Relaxed point defects in MgCd3Te4 (Amm2)

Each is one defect in a periodic cell, named by the atoms that it adds and removes. Nearby atoms may have rearranged, and its site needn't be the most stable one. Unless it was free, the lattice is the bulk crystal's, which may come from another functional.

Ge in place of one Te atom (Cd18GeMg6Te23, charge +1, atomic moments summing to 0.5 μB), relaxed in r2SCAN+rVV10:
48
Lattice="9.1928 -4.5922 6.496 9.1928 -4.5922 -6.496 9.1928 9.1845 0" pbc="T T T"
Mg 9.189 -4.582 -6.488
Te 11.499 -4.563 -4.935
Te 16.023 -0.063 -4.893
Te 16.09 4.565 -4.913
Te 11.555 0.059 -4.849
Cd 6.854 -2.358 -3.276
Cd 11.491 -2.282 -3.315
Cd 16.071 2.258 -3.323
Cd 20.713 2.335 -3.347
Cd 16.05 -2.333 -3.249
Cd 11.493 2.287 -3.155
Te 4.457 -2.147 -1.802
Te 9.181 -2.181 -1.69
Te 18.409 2.121 -1.736
Te 22.976 2.191 -1.652
Te 18.36 -2.251 -1.627
Te 13.737 -2.227 -1.582
Te 13.851 2.238 -1.572
Te 9.153 2.251 -1.584
Cd 9.333 -4.64 -0.471
Cd 13.37 4.689 -0.41
Cd 14.276 -4.624 -0.34
Mg 4.576 0.029 -0.042
Mg 18.417 -0.039 0.041
Mg 22.983 -0.038 0.046
Mg 9.161 0.008 0.052
Mg 13.799 0.006 0.116
Cd 9.218 4.476 0.136
Cd 18.393 -4.423 0.158
Te 20.698 -0.075 1.607
Te 6.84 -0.032 1.586
Te 11.462 0.004 1.587
Te 16.124 0.034 1.612
Te 16.056 -4.528 1.746
Te 11.581 4.531 1.682
Te 16.884 4.586 1.904
Ge 10.46 -4.551 2.049
Cd 20.44 2.341 3.009
Cd 11.233 -2.323 3.168
Cd 7.012 -2.233 3.341
Cd 16.001 -2.182 3.341
Cd 11.515 2.202 3.308
Cd 16.232 2.217 3.388
Te 13.614 -2.331 4.798
Te 13.836 2.34 4.868
Te 9.168 -2.167 5.132
Te 18.459 2.213 5.092
Cd 13.771 -0.026 6.398

Ge in place of one Te atom (Cd36GeMg12Te47, charge -2), relaxed in r2SCAN+rVV10:
96
Lattice="0 9.1845 -12.9919 0 9.1845 12.9919 13.7892 9.1845 0" pbc="T T T"
Mg 0.003 9.185 -12.975
Te 6.907 13.776 -11.392
Cd 6.887 11.48 -9.75
Cd 2.299 11.475 -9.698
Cd 11.5 16.074 -9.75
Te 4.624 11.492 -8.109
Te 9.179 16.041 -8.116
Te 13.765 16.07 -8.11
Te 13.764 20.669 -8.109
Mg 0.032 4.627 -6.496
Mg 0.032 13.745 -6.499
Mg 4.565 13.752 -6.497
Mg 9.191 13.778 -6.484
Cd 9.195 18.368 -6.504
Cd 0.247 9.184 -6.357
Cd 4.348 9.195 -6.356
Ge 2.297 9.185 -4.898
Te 6.882 9.191 -4.93
Te 2.297 13.76 -4.895
Te 6.884 13.767 -4.919
Te 11.5 13.787 -4.922
Te 6.876 18.374 -4.885
Te 11.503 18.362 -4.932
Cd 2.3 7.138 -3.43
Cd 2.3 11.241 -3.439
Cd 6.849 6.929 -3.263
Cd 6.85 11.452 -3.259
Cd 11.497 11.499 -3.261
Cd 2.301 16.042 -3.281
Cd 6.887 16.058 -3.264
Cd 11.534 16.101 -3.26
Cd 11.536 20.626 -3.266
Te 0.004 2.262 -1.61
Te 0.03 6.91 -1.621
Te 4.566 6.912 -1.62
Te 9.184 11.448 -1.634
Te 0.031 11.462 -1.625
Te 4.563 11.464 -1.622
Te 0.005 16.11 -1.612
Te 4.595 16.112 -1.607
Te 9.198 16.108 -1.637
Te 9.201 20.631 -1.638
Cd 0 4.613 -0.032
Cd 4.596 4.614 -0.03
Mg 0 9.188 -0.038
Mg 4.598 9.188 -0.036
Mg 9.183 9.185 -0.009
Cd 0.001 13.758 -0.034
Cd 4.595 13.76 -0.029
Cd 9.192 13.779 -0.043
Mg 4.594 18.373 0.019
Mg 9.202 18.371 -0.01
Cd 9.194 22.963 -0.049
Te 2.297 4.577 1.616
Te 2.299 9.189 1.568
Te 6.888 9.188 1.575
Te 11.474 9.182 1.57
Te 2.297 13.799 1.616
Te 6.905 13.782 1.603
Te 11.48 13.773 1.6
Te 2.299 18.372 1.595
Te 6.912 18.372 1.572
Te 11.498 18.369 1.572
Te 11.481 22.963 1.597
Cd 2.3 6.896 3.221
Cd 6.885 6.895 3.228
Cd 2.301 11.48 3.223
Cd 6.886 11.479 3.233
Cd 11.5 11.475 3.243
Cd 6.885 16.079 3.244
Cd 11.5 16.077 3.23
Cd 11.501 20.661 3.229
Cd 2.301 16.084 3.294
Te 0.006 6.851 4.879
Te 4.592 6.857 4.88
Te 0.006 11.523 4.88
Te 4.592 11.531 4.883
Te 9.181 11.514 4.879
Te 9.205 16.044 4.878
Te 4.623 16.077 4.886
Te 9.205 20.699 4.878
Cd 0.014 9.186 6.462
Cd 4.581 9.194 6.464
Mg 4.562 13.819 6.5
Mg 9.191 13.779 6.508
Cd 9.191 18.372 6.49
Te 2.296 9.189 8.116
Te 2.296 13.803 8.102
Te 6.885 13.795 8.074
Te 11.5 13.761 8.069
Te 11.511 18.369 8.108
Cd 2.3 11.519 9.712
Cd 6.889 11.505 9.728
Cd 11.499 16.049 9.726
Te 4.594 11.448 11.383
Te 9.186 16.11 11.353

Ge in place of one Te atom (Cd36GeMg12Te47, atomic moments summing to 1.1 μB), relaxed in r2SCAN+rVV10:
96
Lattice="0 9.1845 -12.9919 0 9.1845 12.9919 13.7892 9.1845 0" pbc="T T T"
Te 6.853 13.76 -11.369
Cd 2.318 11.493 -9.746
Cd 6.832 11.464 -9.706
Cd 11.482 16.105 -9.725
Te 0.02 6.859 -8.096
Te 0.037 11.494 -8.066
Te 9.185 16.045 -8.092
Te 4.548 11.417 -8.02
Cd 0.113 9.157 -6.46
Mg 4.569 13.735 -6.456
Mg 0.017 13.781 -6.46
Mg 9.185 13.771 -6.475
Cd 9.237 18.384 -6.517
Cd 4.421 9.007 -6.447
Te 6.816 9.178 -4.9
Te 2.289 13.819 -4.876
Te 6.89 13.758 -4.904
Te 11.491 13.777 -4.913
Te 6.923 18.365 -4.886
Te 11.551 18.376 -4.872
Ge 2.294 9.274 -4.812
Cd 2.351 6.945 -3.496
Cd 2.208 11.407 -3.377
Cd 11.474 11.479 -3.27
Cd 6.907 16.054 -3.262
Cd 6.899 6.899 -3.246
Cd 6.84 11.468 -3.236
Cd 2.302 16.097 -3.236
Cd 11.507 16.066 -3.243
Cd 11.5 20.677 -3.225
Te 0.085 6.965 -1.701
Te 4.557 6.952 -1.667
Te 9.172 11.427 -1.625
Te 4.524 11.454 -1.64
Te 13.775 11.464 -1.623
Te 4.615 16.123 -1.609
Te 9.208 16.093 -1.606
Te 9.181 20.63 -1.609
Te 13.783 20.669 -1.579
Te 13.777 25.319 -1.606
Cd 0.026 4.646 -0.084
Cd 4.574 4.63 -0.058
Mg 0.002 0.025 0.013
Mg 0.003 9.194 -0.009
Mg 4.586 9.206 -0.011
Mg 9.193 9.179 0.016
Cd 4.594 13.772 -0.047
Cd 9.212 13.752 -0.026
Mg 4.592 18.382 0.011
Mg 9.187 18.367 0.008
Cd 9.171 22.947 -0.001
Cd 13.76 22.997 -0.007
Te 2.295 4.6 1.605
Te 2.295 9.178 1.583
Te 6.888 9.167 1.577
Te 11.496 9.194 1.595
Te 2.295 13.769 1.6
Te 6.901 13.762 1.597
Te 11.53 13.776 1.595
Te 2.298 18.383 1.587
Te 6.888 18.384 1.59
Te 11.489 18.351 1.573
Te 11.468 22.979 1.642
Cd 2.302 6.901 3.247
Cd 6.885 6.885 3.243
Cd 2.303 11.469 3.235
Cd 6.911 11.46 3.227
Cd 2.293 16.071 3.213
Cd 6.915 16.08 3.21
Cd 11.49 16.071 3.242
Cd 11.477 20.642 3.228
Cd 11.532 11.48 3.252
Te 4.597 15.968 4.843
Te 4.596 6.81 4.895
Te 4.614 11.466 4.87
Te 9.217 11.519 4.875
Te 9.188 16.033 4.881
Te 13.786 16.027 4.884
Te 9.171 20.703 4.875
Te 13.779 20.681 4.866
Cd 4.607 9.146 6.477
Mg 4.61 13.724 6.487
Mg 9.189 13.773 6.514
Cd 9.134 18.373 6.463
Cd 13.768 18.359 6.47
Mg 13.78 22.941 6.489
Te 2.301 13.731 8.034
Te 2.293 9.193 8.098
Te 6.893 13.783 8.087
Te 11.489 13.766 8.084
Te 11.452 18.359 8.094
Cd 2.293 11.482 9.74
Cd 6.886 11.489 9.728
Cd 11.483 16.058 9.735
Te 4.593 11.46 11.377
Te 9.189 16.092 11.396

Ge in place of one Te atom (Cd36GeMg12Te47, charge -1, atomic moments summing to 0.5 μB), relaxed in r2SCAN+rVV10:
96
Lattice="0 9.1845 -12.9919 0 9.1845 12.9919 13.7892 9.1845 0" pbc="T T T"
Te 6.915 13.753 -11.351
Cd 2.319 11.486 -9.756
Cd 6.874 11.45 -9.716
Cd 6.903 16.078 -9.735
Cd 11.513 16.105 -9.717
Te 13.781 20.746 -8.153
Te 0.015 6.92 -8.084
Te 4.581 11.454 -8.079
Te 9.201 16.054 -8.086
Mg 0.044 4.64 -6.478
Cd 4.229 9.075 -6.511
Cd 0.37 9.298 -6.514
Mg 4.555 13.736 -6.475
Mg 0.024 13.79 -6.484
Mg 9.193 13.777 -6.475
Cd 9.311 18.372 -6.468
Te 6.712 9.172 -4.943
Te 2.283 13.758 -4.879
Te 6.88 13.761 -4.918
Te 11.508 13.792 -4.92
Te 6.944 18.368 -4.897
Te 11.675 18.379 -4.943
Ge 2.295 9.196 -4.753
Cd 2.43 7.06 -3.359
Cd 6.864 6.918 -3.273
Cd 2.18 11.323 -3.344
Cd 6.809 11.446 -3.266
Cd 11.475 11.496 -3.267
Cd 2.3 16.049 -3.269
Cd 6.912 16.057 -3.268
Cd 11.579 16.103 -3.264
Cd 11.524 20.634 -3.275
Te 9.232 16.114 -1.652
Te 0.086 6.924 -1.643
Te 4.625 6.894 -1.568
Te 4.52 11.448 -1.633
Te 9.152 11.439 -1.65
Te 13.781 11.458 -1.622
Te 4.609 16.099 -1.62
Te 9.206 20.63 -1.632
Te 13.759 20.663 -1.565
Te 13.785 25.304 -1.617
Cd 9.193 13.777 -0.059
Cd 0.008 4.625 -0.047
Cd 4.619 4.57 -0.005
Mg 0.001 9.172 -0.016
Mg 4.597 9.194 -0.012
Mg 9.175 9.185 -0.008
Mg 13.782 9.198 0
Cd 4.59 13.751 -0.041
Mg 4.607 18.359 0.001
Mg 9.21 18.367 -0.007
Cd 9.194 22.962 -0.032
Cd 13.766 22.987 -0.004
Te 2.303 4.599 1.6
Te 2.298 9.187 1.581
Te 6.891 9.18 1.589
Te 11.476 9.184 1.569
Te 2.29 13.772 1.601
Te 6.904 13.764 1.597
Te 11.483 13.79 1.593
Te 2.3 18.372 1.571
Te 6.91 18.37 1.573
Te 11.496 18.375 1.587
Te 11.471 22.985 1.643
Cd 2.305 6.9 3.243
Cd 2.297 11.471 3.245
Cd 6.907 11.464 3.246
Cd 11.479 11.481 3.22
Cd 2.28 16.07 3.234
Cd 6.907 16.073 3.223
Cd 11.482 16.089 3.244
Cd 11.486 20.659 3.256
Te 4.604 15.998 4.839
Te 4.598 6.834 4.899
Te 0 11.54 4.897
Te 4.605 11.5 4.886
Te 9.203 11.504 4.896
Te 9.183 16.052 4.895
Te 13.785 16.059 4.884
Te 9.186 20.686 4.904
Cd 4.614 9.172 6.484
Mg 4.573 13.769 6.51
Mg 9.192 13.778 6.504
Cd 9.075 18.368 6.522
Cd 13.77 18.386 6.483
Te 2.296 9.186 8.109
Te 2.313 13.802 8.112
Te 6.89 13.789 8.072
Te 11.495 13.763 8.068
Te 11.439 18.368 8.095
Cd 2.302 11.509 9.721
Cd 6.906 11.491 9.725
Cd 11.485 16.059 9.725
Te 4.606 11.436 11.374
Te 9.183 16.107 11.357

P in place of one Te atom (Cd18Mg6PTe23, charge +1), relaxed in r2SCAN+rVV10:
48
Lattice="9.1928 -4.5922 6.496 9.1928 -4.5922 -6.496 9.1928 9.1845 0" pbc="T T T"
Cd 13.794 0.194 -6.367
Te 11.456 -4.63 -4.924
Te 16.171 0.066 -4.909
Te 16.102 4.651 -4.892
Te 11.409 0.106 -4.843
Cd 11.473 -2.304 -3.383
Cd 16.096 -2.267 -3.327
Cd 20.702 2.225 -3.349
Cd 16.125 2.333 -3.261
Cd 11.464 2.453 -3.232
Cd 6.718 -2.304 -3.147
Te 9.178 -2.164 -1.709
Te 13.754 -2.176 -1.746
Te 9.145 2.245 -1.656
Te 13.797 2.224 -1.65
Te 23.011 2.184 -1.74
Te 18.343 -2.232 -1.603
Te 18.446 2.211 -1.61
Te 13.771 6.793 -1.35
Cd 18.91 -4.7 -0.516
Cd 13.283 -4.594 -0.506
Cd 17.92 4.63 -0.419
Cd 9.209 4.636 -0.164
Mg 4.594 0.007 0.047
Mg 9.232 0.03 0.038
Mg 13.76 -0.007 0.015
Mg 22.999 0.015 0.022
Mg 18.392 -0.011 0.115
Cd 13.769 4.404 0.11
Te 11.503 -0.075 1.626
Te 16.052 -0.082 1.6
Te 6.921 0.031 1.564
Te 20.72 0.119 1.601
Te 11.407 4.49 1.596
Te 16.125 4.53 1.664
P 12.555 -4.612 1.911
Te 15.141 -4.571 1.881
Cd 11.779 -2.499 3.106
Cd 6.948 -2.251 3.167
Cd 20.951 2.488 3.181
Cd 11.488 2.233 3.268
Cd 16.163 2.178 3.268
Cd 15.906 -2.263 3.417
Te 9.322 -2.487 4.675
Te 18.529 2.375 4.76
Te 13.82 2.376 4.858
Te 13.714 -2.186 5.15
Mg 18.372 4.56 6.482

P in place of one Te atom (Cd36Mg12PTe47, charge -1), relaxed in r2SCAN+rVV10:
96
Lattice="0 9.1845 -12.9919 0 9.1845 12.9919 13.7892 9.1845 0" pbc="T T T"
Mg 0.007 9.186 -12.985
Te 6.881 13.768 -11.385
Cd 2.302 11.472 -9.71
Cd 6.861 11.465 -9.731
Cd 11.527 16.088 -9.732
Te 0.008 6.914 -8.07
Te 0.007 11.461 -8.074
Te 4.593 11.458 -8.068
Te 9.193 16.041 -8.117
Mg 0.023 4.625 -6.491
Mg 0.026 13.747 -6.491
Mg 4.57 13.746 -6.489
Mg 9.191 13.777 -6.486
Cd 9.23 18.37 -6.512
Cd 0.267 9.189 -6.332
Cd 4.337 9.183 -6.331
P 2.299 9.188 -4.887
Te 6.838 9.181 -4.916
Te 2.297 13.717 -4.888
Te 6.886 13.765 -4.917
Te 11.497 13.788 -4.918
Te 6.907 18.366 -4.89
Te 11.548 18.371 -4.923
Cd 2.302 7.146 -3.45
Cd 2.306 11.224 -3.441
Cd 6.865 11.457 -3.258
Cd 11.488 11.497 -3.257
Cd 2.3 16.022 -3.278
Cd 6.899 16.056 -3.257
Cd 11.524 16.099 -3.26
Cd 11.525 20.645 -3.257
Cd 6.863 6.903 -3.25
Te 0.053 6.931 -1.656
Te 0.056 11.442 -1.652
Te 4.547 11.443 -1.651
Te 0.003 2.269 -1.616
Te 4.541 6.928 -1.65
Te 9.182 11.451 -1.618
Te 0.004 16.102 -1.616
Te 4.596 16.104 -1.616
Te 9.204 16.104 -1.62
Te 9.205 20.635 -1.617
Cd 0.015 4.628 -0.053
Cd 4.578 4.622 -0.044
Mg 0.005 9.184 -0.029
Mg 4.591 9.185 -0.027
Mg 9.186 9.186 0.006
Cd 0.017 13.745 -0.048
Cd 4.58 13.749 -0.045
Cd 9.196 13.778 -0.019
Mg 4.59 18.369 0.009
Mg 9.199 18.368 0.005
Cd 9.196 22.96 -0.015
Te 2.292 4.581 1.618
Te 2.297 9.186 1.578
Te 6.883 9.184 1.577
Te 11.489 9.183 1.575
Te 2.297 13.789 1.619
Te 6.882 13.786 1.605
Te 11.509 13.769 1.607
Te 2.298 18.371 1.595
Te 6.897 18.37 1.577
Te 11.503 18.368 1.576
Te 11.509 22.968 1.611
Cd 2.3 6.892 3.238
Cd 6.889 6.893 3.237
Cd 2.3 11.477 3.239
Cd 6.889 11.476 3.235
Cd 11.497 16.078 3.238
Cd 11.495 20.657 3.239
Cd 11.526 11.465 3.258
Cd 2.301 16.082 3.283
Cd 6.864 16.087 3.257
Te 0.002 6.85 4.891
Te 4.596 6.849 4.894
Te 0.001 11.522 4.89
Te 4.598 11.522 4.891
Te 9.193 11.514 4.873
Te 9.19 16.041 4.876
Te 4.594 16.095 4.921
Te 9.188 20.697 4.878
Cd -0.001 9.186 6.474
Cd 4.593 9.186 6.476
Mg 4.571 13.808 6.503
Mg 9.191 13.777 6.505
Cd 9.153 18.368 6.485
Te 2.295 9.184 8.121
Te 2.297 13.835 8.101
Te 6.886 13.783 8.077
Te 11.498 13.768 8.073
Te 11.478 18.37 8.104
Cd 2.299 11.53 9.714
Cd 6.898 11.491 9.736
Cd 11.489 16.058 9.736
Te 4.594 11.452 11.379
Te 9.183 16.103 11.378
